Relaxed structures from a DFT study of SiH2Cl2 adsorbed on Si-terminated CoSi2(111) precovered with 6.3 CH2CHCH2 per nm²

They can include metastable forms and reference structures, such as a clean host or a free molecule. Learned potentials proposed many of the starting structures, and made any amorphous part.

A slab (C21Cl2Co36H37Si73), relaxed in rev-vdW-DF2 with the first 54 atoms held:
169
Lattice="11.3475 0 0 -5.6737 9.8272 0 0 0 32.5" pbc="T T F"
Si 0 2.184 6
Si 3.783 2.184 6
Si 7.565 2.184 6
Si -1.891 5.46 6
Si 1.891 5.46 6
Si 5.674 5.46 6
Si -3.782 8.735 6
Si 0 8.735 6
Si 3.783 8.735 6
Co 1.891 1.092 6.772
Co 5.674 1.092 6.772
Co 9.456 1.092 6.772
Co 0 4.368 6.772
Co 3.783 4.368 6.772
Co 7.565 4.368 6.772
Co -1.891 7.643 6.772
Co 1.891 7.643 6.772
Co 5.674 7.643 6.772
Si 0 0 7.544
Si 3.783 0 7.544
Si 7.565 0 7.544
Si -1.891 3.276 7.544
Si 1.891 3.276 7.544
Si 5.674 3.276 7.544
Si -3.783 6.552 7.544
Si 0 6.552 7.544
Si 3.783 6.552 7.544
Si 1.891 1.092 9.088
Si 5.674 1.092 9.088
Si 9.456 1.092 9.088
Si 0 4.368 9.088
Si 3.783 4.368 9.088
Si 7.565 4.368 9.088
Si -1.891 7.643 9.088
Si 1.891 7.643 9.088
Si 5.674 7.643 9.088
Co 0 0 9.861
Co 3.783 0 9.861
Co 7.565 0 9.861
Co -1.891 3.276 9.861
Co 1.891 3.276 9.861
Co 5.674 3.276 9.861
Co -3.783 6.552 9.861
Co 0 6.552 9.861
Co 3.783 6.552 9.861
Si 0 2.184 10.633
Si 3.783 2.184 10.633
Si 7.565 2.184 10.633
Si -1.891 5.46 10.633
Si 1.891 5.46 10.633
Si 5.674 5.46 10.633
Si -3.782 8.735 10.633
Si 0 8.735 10.633
Si 3.783 8.735 10.633
Si 1.864 3.249 12.145
Si 5.66 3.255 12.132
Si 3.786 6.528 12.133
Si -5.66 9.809 12.148
Si -1.929 9.787 12.148
Si 1.895 9.813 12.12
Si -1.887 3.283 12.15
Si -3.758 6.53 12.159
Si -0.043 6.506 12.16
Co -0.036 8.701 12.906
Co 3.737 2.146 13.001
Co 7.532 2.154 12.997
Co 1.858 5.425 12.982
Co 5.655 5.424 13.021
Co 3.76 8.706 12.994
Co -0.023 2.184 13.057
Co -1.902 5.444 13.135
Co -3.786 8.689 13.082
Si 5.651 1.053 13.484
Si 9.44 1.067 13.504
Si 3.761 4.35 13.526
Si 1.862 7.626 13.471
Si 5.654 7.619 13.536
Si 1.867 1.063 13.576
Si 7.552 4.337 13.555
Si 0.012 4.38 13.66
Si -1.849 7.653 13.698
Si 4.5 2.567 15.211
Si 0.552 9.046 15.197
Si 8.235 2.497 15.263
Si 0.711 2.586 15.314
Si 2.56 5.834 15.257
Si 6.352 5.807 15.305
Si 4.462 9.108 15.296
Si -1.245 5.833 15.439
Si -3.122 9.096 15.391
Co 2.55 8.069 15.527
Co 6.365 1.417 15.567
Co 2.621 1.483 15.644
Co 10.185 1.468 15.554
Co 4.465 4.753 15.624
Co 6.339 8 15.62
Co 8.237 4.677 15.667
Co 0.695 4.781 15.935
Co -1.265 8.005 16.031
Si 0.687 0.405 16.645
Si 8.231 0.376 16.613
Si 4.508 0.474 16.608
Si -1.28 3.561 16.598
Si 2.67 3.621 16.597
Si 6.322 3.61 16.629
Si 4.427 6.935 16.606
Si 0.784 7 16.6
Si -3.215 6.848 16.696
C 0.658 4.385 18.05
C -0.887 8.266 18.106
C -0.488 3.433 18.321
C 0.495 7.686 18.343
H 9.753 0.269 18.436
H -0.131 2.401 18.396
C 2.052 3.875 18.374
H 2.898 6.603 18.408
C -1.041 9.743 18.417
C 8.744 0.709 18.48
H 8.909 1.799 18.482
C 6.308 3.29 18.525
H 0.443 5.348 18.51
H 6.713 6.153 18.475
C 3.892 7.087 18.466
H 1.237 8.482 18.471
H -3.782 9.418 18.55
C -4.825 9.77 18.543
H 4.266 2.426 18.613
H 6.973 2.414 18.595
C -3.626 6.598 18.561
H -1.638 7.657 18.603
H 3.695 8.153 18.627
H 5.9 8.858 18.584
H 2.678 4.63 18.867
H -2.594 4.712 18.919
H 3.71 0.143 18.968
H 5.482 0.345 18.97
H 2.048 2.966 18.993
H 6.812 4.098 19.073
H -3.769 7.555 19.078
C 5.024 2.944 19.207
H -1.042 3.668 19.24
H 0.539 7.036 19.231
C -2.753 5.7 19.353
H 4.86 5.447 19.564
C 4.638 6.516 19.616
C 8.11 0.312 19.773
C 0.602 0.741 19.778
H -0.431 1.032 19.99
H 2.296 9.072 19.966
C 4.765 3.189 20.496
C -2.165 6 20.519
H 2.579 0.759 20.581
C 1.53 1.045 20.696
H 7.932 2.24 20.666
H 2.02 5.443 20.712
C 4.997 7.195 20.714
C 7.795 1.159 20.761
H 4.786 8.262 20.835
H 3.819 2.889 20.954
H -1.539 5.276 21.046
H -2.288 6.979 20.991
H 5.49 3.695 21.141
H 5.539 6.707 21.527
H 1.265 1.589 21.604
H 7.388 0.795 21.706
Si 1.869 5.762 22.146
Cl 1.012 7.63 22.302
H 3.128 5.744 22.922
Cl 0.595 4.358 22.968

A slab (C21Cl2Co36H37Si73), relaxed in rev-vdW-DF2 with the first 54 atoms held:
169
Lattice="11.3475 0 0 -5.6737 9.8272 0 0 0 32.5" pbc="T T F"
Si 0 2.184 6
Si 3.783 2.184 6
Si 7.565 2.184 6
Si -1.891 5.46 6
Si 1.891 5.46 6
Si 5.674 5.46 6
Si -3.782 8.735 6
Si 0 8.735 6
Si 3.783 8.735 6
Co 1.891 1.092 6.772
Co 5.674 1.092 6.772
Co 9.456 1.092 6.772
Co 0 4.368 6.772
Co 3.783 4.368 6.772
Co 7.565 4.368 6.772
Co -1.891 7.643 6.772
Co 1.891 7.643 6.772
Co 5.674 7.643 6.772
Si 0 0 7.544
Si 3.783 0 7.544
Si 7.565 0 7.544
Si -1.891 3.276 7.544
Si 1.891 3.276 7.544
Si 5.674 3.276 7.544
Si -3.783 6.552 7.544
Si 0 6.552 7.544
Si 3.783 6.552 7.544
Si 1.891 1.092 9.088
Si 5.674 1.092 9.088
Si 9.456 1.092 9.088
Si 0 4.368 9.088
Si 3.783 4.368 9.088
Si 7.565 4.368 9.088
Si -1.891 7.643 9.088
Si 1.891 7.643 9.088
Si 5.674 7.643 9.088
Co 0 0 9.861
Co 3.783 0 9.861
Co 7.565 0 9.861
Co -1.891 3.276 9.861
Co 1.891 3.276 9.861
Co 5.674 3.276 9.861
Co -3.783 6.552 9.861
Co 0 6.552 9.861
Co 3.783 6.552 9.861
Si 0 2.184 10.633
Si 3.783 2.184 10.633
Si 7.565 2.184 10.633
Si -1.891 5.46 10.633
Si 1.891 5.46 10.633
Si 5.674 5.46 10.633
Si -3.782 8.735 10.633
Si 0 8.735 10.633
Si 3.783 8.735 10.633
Si 1.863 3.253 12.142
Si 5.668 3.256 12.127
Si 3.784 6.537 12.136
Si -1.926 9.779 12.143
Si 1.906 9.809 12.122
Si -1.885 3.281 12.15
Si -3.759 6.532 12.155
Si -0.037 6.51 12.159
Si 5.678 9.806 12.153
Co -0.029 8.701 12.907
Co 3.741 2.141 12.983
Co 7.543 2.154 12.998
Co 1.859 5.428 12.998
Co 5.657 5.427 13.017
Co 3.759 8.709 13.019
Co -0.024 2.185 13.063
Co -1.896 5.453 13.128
Co -3.791 8.683 13.073
Si 5.658 1.049 13.461
Si 1.868 1.059 13.55
Si 9.448 1.071 13.539
Si 3.764 4.348 13.504
Si 7.557 4.343 13.537
Si 1.861 7.63 13.498
Si 5.653 7.62 13.558
Si 0.009 4.38 13.653
Si -1.847 7.663 13.703
Si 4.525 2.556 15.17
Si 0.541 9.037 15.209
Si 8.251 2.523 15.267
Si 0.722 2.588 15.303
Si 2.597 5.836 15.26
Si 6.359 5.816 15.299
Si 4.438 9.112 15.323
Si -1.211 5.858 15.425
Si -3.163 9.096 15.378
Co 6.395 1.414 15.527
Co 2.639 1.474 15.597
Co 10.186 1.485 15.624
Co 4.489 4.735 15.585
Co 8.273 4.7 15.628
Co 2.529 8.042 15.583
Co 6.314 7.997 15.66
Co 0.744 4.792 15.9
Co -1.323 8.044 16.046
Si 2.706 3.602 16.543
Si 0.691 0.44 16.648
Si 8.241 0.382 16.606
Si 4.522 0.505 16.585
Si -1.254 3.59 16.612
Si 6.352 3.618 16.572
Si 0.733 7.022 16.644
Si -3.204 6.803 16.716
Si 4.419 6.936 16.653
C 0.849 4.39 18.01
C -1.074 8.395 18.11
C 2.087 3.571 18.32
C 4.776 0.05 18.402
H 6.915 2.279 18.437
C -0.522 3.83 18.358
H 0.995 5.377 18.446
H 6.697 5.927 18.395
C 0.068 7.441 18.411
C 0.881 0.021 18.542
C 8.497 0.073 18.494
C 6.486 3.293 18.46
H 2.925 6.394 18.513
C 4.026 6.495 18.52
H 3.846 9.48 18.469
H 1.873 2.543 18.632
H 4.43 5.468 18.566
C -3.791 6.603 18.559
H -1.993 8.051 18.586
H 5.921 8.943 18.556
H -3.745 9.507 18.588
H 5.773 0.328 18.768
H -4.214 7.58 18.806
H 2.179 9.055 18.771
H -0.461 2.904 18.946
H 7.266 3.938 18.888
H -1.109 4.566 18.923
H -0.368 6.532 18.852
H 4.452 2.647 18.979
H 4.021 0.441 19.099
H 2.731 4.047 19.07
H 0.802 7.837 19.134
H 8.993 2.05 19.346
C 5.29 3.253 19.336
C 8.436 1.127 19.543
H -2.687 5.084 19.746
C -3.013 6.129 19.736
C 0.554 0.786 19.775
C 4.447 7.192 19.768
H -0.499 1.028 19.939
H 5.522 7.28 19.95
C 5.192 3.847 20.532
H 1.084 5.216 20.604
H 2.536 7.524 20.644
H 2.492 0.836 20.665
C 7.791 1.012 20.711
C 1.428 1.081 20.747
C 3.623 7.609 20.736
C -2.759 6.874 20.821
H 6.001 4.462 20.936
H -3.086 7.916 20.889
H 7.216 0.117 20.964
H 4.292 3.752 21.144
H 7.798 1.816 21.448
H 1.105 1.573 21.665
H -2.224 6.467 21.68
H 4.002 8.062 21.653
Si 0.831 4.903 22.027
Cl -0.907 3.796 22.154
H 1.921 4.13 22.668
Cl 0.59 6.675 23.043

A slab (C21Cl2Co36H37Si73), relaxed in rev-vdW-DF2 with the first 54 atoms held:
169
Lattice="11.3475 0 0 -5.6737 9.8272 0 0 0 32.5" pbc="T T F"
Si 0 2.184 6
Si 3.783 2.184 6
Si 7.565 2.184 6
Si -1.891 5.46 6
Si 1.891 5.46 6
Si 5.674 5.46 6
Si -3.782 8.735 6
Si 0 8.735 6
Si 3.783 8.735 6
Co 1.891 1.092 6.772
Co 5.674 1.092 6.772
Co 9.456 1.092 6.772
Co 0 4.368 6.772
Co 3.783 4.368 6.772
Co 7.565 4.368 6.772
Co -1.891 7.643 6.772
Co 1.891 7.643 6.772
Co 5.674 7.643 6.772
Si 0 0 7.544
Si 3.783 0 7.544
Si 7.565 0 7.544
Si -1.891 3.276 7.544
Si 1.891 3.276 7.544
Si 5.674 3.276 7.544
Si -3.783 6.552 7.544
Si 0 6.552 7.544
Si 3.783 6.552 7.544
Si 1.891 1.092 9.088
Si 5.674 1.092 9.088
Si 9.456 1.092 9.088
Si 0 4.368 9.088
Si 3.783 4.368 9.088
Si 7.565 4.368 9.088
Si -1.891 7.643 9.088
Si 1.891 7.643 9.088
Si 5.674 7.643 9.088
Co 0 0 9.861
Co 3.783 0 9.861
Co 7.565 0 9.861
Co -1.891 3.276 9.861
Co 1.891 3.276 9.861
Co 5.674 3.276 9.861
Co -3.783 6.552 9.861
Co 0 6.552 9.861
Co 3.783 6.552 9.861
Si 0 2.184 10.633
Si 3.783 2.184 10.633
Si 7.565 2.184 10.633
Si -1.891 5.46 10.633
Si 1.891 5.46 10.633
Si 5.674 5.46 10.633
Si -3.782 8.735 10.633
Si 0 8.735 10.633
Si 3.783 8.735 10.633
Si -1.884 3.283 12.149
Si 1.867 3.25 12.144
Si 5.662 3.256 12.132
Si 3.788 6.529 12.133
Si -5.658 9.81 12.147
Si -1.926 9.788 12.148
Si 1.897 9.812 12.12
Si -3.756 6.531 12.158
Si -0.039 6.507 12.16
Co -0.034 8.701 12.911
Co 3.741 2.148 13.002
Co 7.535 2.154 12.996
Co 1.861 5.426 12.985
Co 5.659 5.425 13.021
Co 3.763 8.706 12.995
Co -0.019 2.185 13.057
Co -1.898 5.444 13.133
Co -3.784 8.691 13.079
Si 5.654 1.054 13.484
Si 9.444 1.068 13.503
Si 3.765 4.352 13.528
Si 1.866 7.627 13.475
Si 5.658 7.62 13.534
Si 1.872 1.065 13.576
Si 7.556 4.338 13.552
Si 0.016 4.38 13.659
Si -1.85 7.652 13.691
Si 4.509 2.573 15.212
Si 0.568 9.053 15.198
Si 8.246 2.5 15.259
Si 0.72 2.59 15.313
Si 2.57 5.836 15.26
Si 6.362 5.81 15.302
Si 4.471 9.11 15.295
Si -1.233 5.837 15.436
Si -3.115 9.104 15.385
Co 2.56 8.07 15.531
Co 6.376 1.423 15.563
Co 2.63 1.491 15.643
Co 10.196 1.47 15.55
Co 4.476 4.757 15.626
Co 6.349 8.003 15.616
Co 8.25 4.68 15.66
Co 0.704 4.781 15.933
Co -1.256 8.013 16.016
Si 0.698 0.409 16.641
Si 8.243 0.381 16.61
Si 4.517 0.481 16.601
Si -1.27 3.563 16.597
Si 2.683 3.63 16.608
Si 6.337 3.615 16.626
Si 4.439 6.937 16.608
Si 0.789 7.002 16.596
Si -3.202 6.851 16.686
C 0.667 4.381 18.051
C -0.889 8.277 18.094
C -0.477 3.426 18.319
C 0.483 7.678 18.341
H 9.772 0.282 18.425
H -0.118 2.394 18.389
C 2.062 3.883 18.386
H 2.916 6.655 18.428
C -1.026 9.755 18.41
C 8.76 0.716 18.474
H 8.918 1.807 18.485
C 6.338 3.289 18.52
H 0.444 5.344 18.506
H 6.736 6.135 18.46
C -3.611 6.597 18.548
C 3.933 7.089 18.476
H 1.232 8.461 18.494
H -3.759 9.427 18.542
C -4.805 9.77 18.538
H 4.292 2.432 18.61
H 7.009 2.417 18.58
H -1.652 7.679 18.586
H 5.928 8.852 18.573
H 3.794 8.162 18.659
H 2.67 4.642 18.897
H -2.551 4.728 18.92
H 3.734 0.165 18.971
H 5.507 0.349 18.952
H 2.06 2.971 19
H 6.842 4.098 19.068
H -3.772 7.552 19.063
C 5.059 2.935 19.207
H -1.028 3.656 19.242
H 0.501 7.009 19.216
C -2.728 5.715 19.349
H 4.824 5.378 19.523
C 4.673 6.457 19.598
C 8.126 0.298 19.758
C 0.616 0.725 19.782
H 2.333 9.053 19.928
H -0.418 1.018 19.99
C 4.811 3.159 20.501
C -2.154 6.029 20.518
H 2.586 0.72 20.603
C 1.537 1.006 20.713
H 7.895 2.204 20.686
C 5.107 7.091 20.695
C 7.781 1.119 20.758
H 4.974 8.168 20.837
H 3.866 2.869 20.962
H -1.515 5.321 21.049
H -2.299 7.008 20.985
H 2.059 7.283 20.977
H 5.544 3.656 21.145
H 5.641 6.554 21.483
H 1.266 1.529 21.632
H 7.362 0.729 21.688
Cl 1.363 4.63 21.855
Si 1.854 6.59 22.264
H 3.026 6.606 23.167
Cl 0.28 7.513 23.224

A slab (C21Cl2Co36H37Si73), relaxed in rev-vdW-DF2 with the first 54 atoms held:
169
Lattice="11.3475 0 0 -5.6737 9.8272 0 0 0 32.5" pbc="T T F"
Si 0 2.184 6
Si 3.782 2.184 6
Si 7.565 2.184 6
Si -1.891 5.46 6
Si 1.891 5.46 6
Si 5.674 5.46 6
Si -3.782 8.735 6
Si 0 8.735 6
Si 3.782 8.735 6
Co 1.891 1.092 6.772
Co 5.674 1.092 6.772
Co 9.456 1.092 6.772
Co 0 4.368 6.772
Co 3.782 4.368 6.772
Co 7.565 4.368 6.772
Co -1.891 7.643 6.772
Co 1.891 7.643 6.772
Co 5.674 7.643 6.772
Si 0 0 7.544
Si 3.782 0 7.544
Si 7.565 0 7.544
Si -1.891 3.276 7.544
Si 1.891 3.276 7.544
Si 5.674 3.276 7.544
Si -3.782 6.552 7.544
Si 0 6.552 7.544
Si 3.782 6.552 7.544
Si 1.891 1.092 9.088
Si 5.674 1.092 9.088
Si 9.456 1.092 9.088
Si 0 4.368 9.088
Si 3.782 4.368 9.088
Si 7.565 4.368 9.088
Si -1.891 7.643 9.088
Si 1.891 7.643 9.088
Si 5.674 7.643 9.088
Co 0 0 9.86
Co 3.782 0 9.86
Co 7.565 0 9.86
Co -1.891 3.276 9.86
Co 1.891 3.276 9.86
Co 5.674 3.276 9.86
Co -3.782 6.552 9.86
Co 0 6.552 9.86
Co 3.782 6.552 9.86
Si 0 2.184 10.633
Si 3.782 2.184 10.633
Si 7.565 2.184 10.633
Si -1.891 5.46 10.633
Si 1.891 5.46 10.633
Si 5.674 5.46 10.633
Si -3.782 8.735 10.633
Si 0 8.735 10.633
Si 3.782 8.735 10.633
Si -1.886 3.284 12.149
Si 1.866 3.251 12.144
Si 5.661 3.257 12.132
Si 3.788 6.53 12.133
Si -5.659 9.811 12.148
Si -1.927 9.788 12.148
Si 1.897 9.814 12.12
Si -3.756 6.532 12.158
Si -0.04 6.508 12.16
Co -0.034 8.703 12.908
Co 3.74 2.148 13
Co 7.535 2.156 12.997
Co 1.86 5.427 12.984
Co 5.658 5.426 13.021
Co 3.762 8.708 12.995
Co -0.021 2.187 13.057
Co -1.899 5.447 13.135
Co -3.784 8.691 13.081
Si 5.653 1.055 13.483
Si 9.442 1.07 13.505
Si 3.764 4.352 13.525
Si 1.865 7.629 13.472
Si 5.656 7.621 13.536
Si 1.87 1.065 13.573
Si 7.555 4.34 13.554
Si 0.014 4.382 13.66
Si -1.848 7.655 13.696
Si 4.507 2.572 15.209
Si 0.559 9.052 15.197
Si 8.242 2.503 15.262
Si 0.717 2.59 15.312
Si 2.567 5.839 15.258
Si 6.358 5.812 15.304
Si 4.466 9.113 15.296
Si -1.237 5.839 15.439
Si -3.118 9.101 15.388
Co 2.554 8.073 15.528
Co 6.373 1.422 15.563
Co 2.628 1.488 15.639
Co 10.192 1.473 15.554
Co 4.473 4.757 15.623
Co 6.343 8.004 15.62
Co 8.245 4.683 15.664
Co 0.703 4.785 15.934
Co -1.26 8.013 16.027
Si 0.694 0.411 16.642
Si 8.237 0.382 16.613
Si 4.514 0.482 16.604
Si -1.273 3.567 16.598
Si 2.678 3.624 16.593
Si 6.33 3.616 16.626
Si 4.433 6.94 16.608
Si 0.788 7.004 16.601
Si -3.208 6.854 16.694
C 0.674 4.384 18.05
C -0.883 8.282 18.103
C -0.479 3.44 18.32
C 0.493 7.689 18.344
H 9.758 0.256 18.438
H -0.128 2.406 18.397
C 2.064 3.864 18.372
H 2.917 6.562 18.412
C -1.027 9.761 18.415
C 8.755 0.712 18.479
H 8.937 1.799 18.477
C 6.327 3.292 18.523
H 0.467 5.349 18.511
H 6.726 6.146 18.469
C 3.891 7.086 18.467
H 1.241 8.477 18.48
H -3.769 9.427 18.544
C -4.811 9.779 18.54
H 4.28 2.448 18.633
H 6.976 2.403 18.581
C -3.62 6.605 18.558
H -1.642 7.681 18.598
H 3.651 8.145 18.615
H 5.913 8.868 18.585
H 2.694 4.61 18.876
H -2.567 4.732 18.928
H 3.729 0.166 18.971
H 5.502 0.359 18.959
H 2.054 2.949 18.981
H 6.854 4.089 19.067
H -3.777 7.562 19.071
C 5.045 2.969 19.216
H -1.03 3.678 19.24
H 0.525 7.035 19.23
C -2.739 5.721 19.357
H 4.918 5.5 19.591
C 4.659 6.561 19.625
C 8.114 0.332 19.774
C 0.62 0.75 19.776
H -0.414 1.043 19.989
H 2.278 9.096 19.971
C 4.794 3.232 20.503
C -2.157 6.033 20.523
H 2.597 0.766 20.577
C 1.548 1.053 20.693
H 7.978 2.266 20.66
H 2.04 5.524 20.663
C 4.996 7.271 20.71
C 7.819 1.189 20.76
H 4.746 8.331 20.813
H 3.849 2.946 20.969
H -2.293 7.013 20.989
H 5.527 3.741 21.137
H -1.524 5.319 21.054
H 5.558 6.817 21.529
H 1.285 1.598 21.601
H 7.405 0.837 21.706
Si 1.907 5.791 22.11
Cl 1.069 7.659 22.344
Cl 0.628 4.368 22.889
H 3.173 5.729 22.872
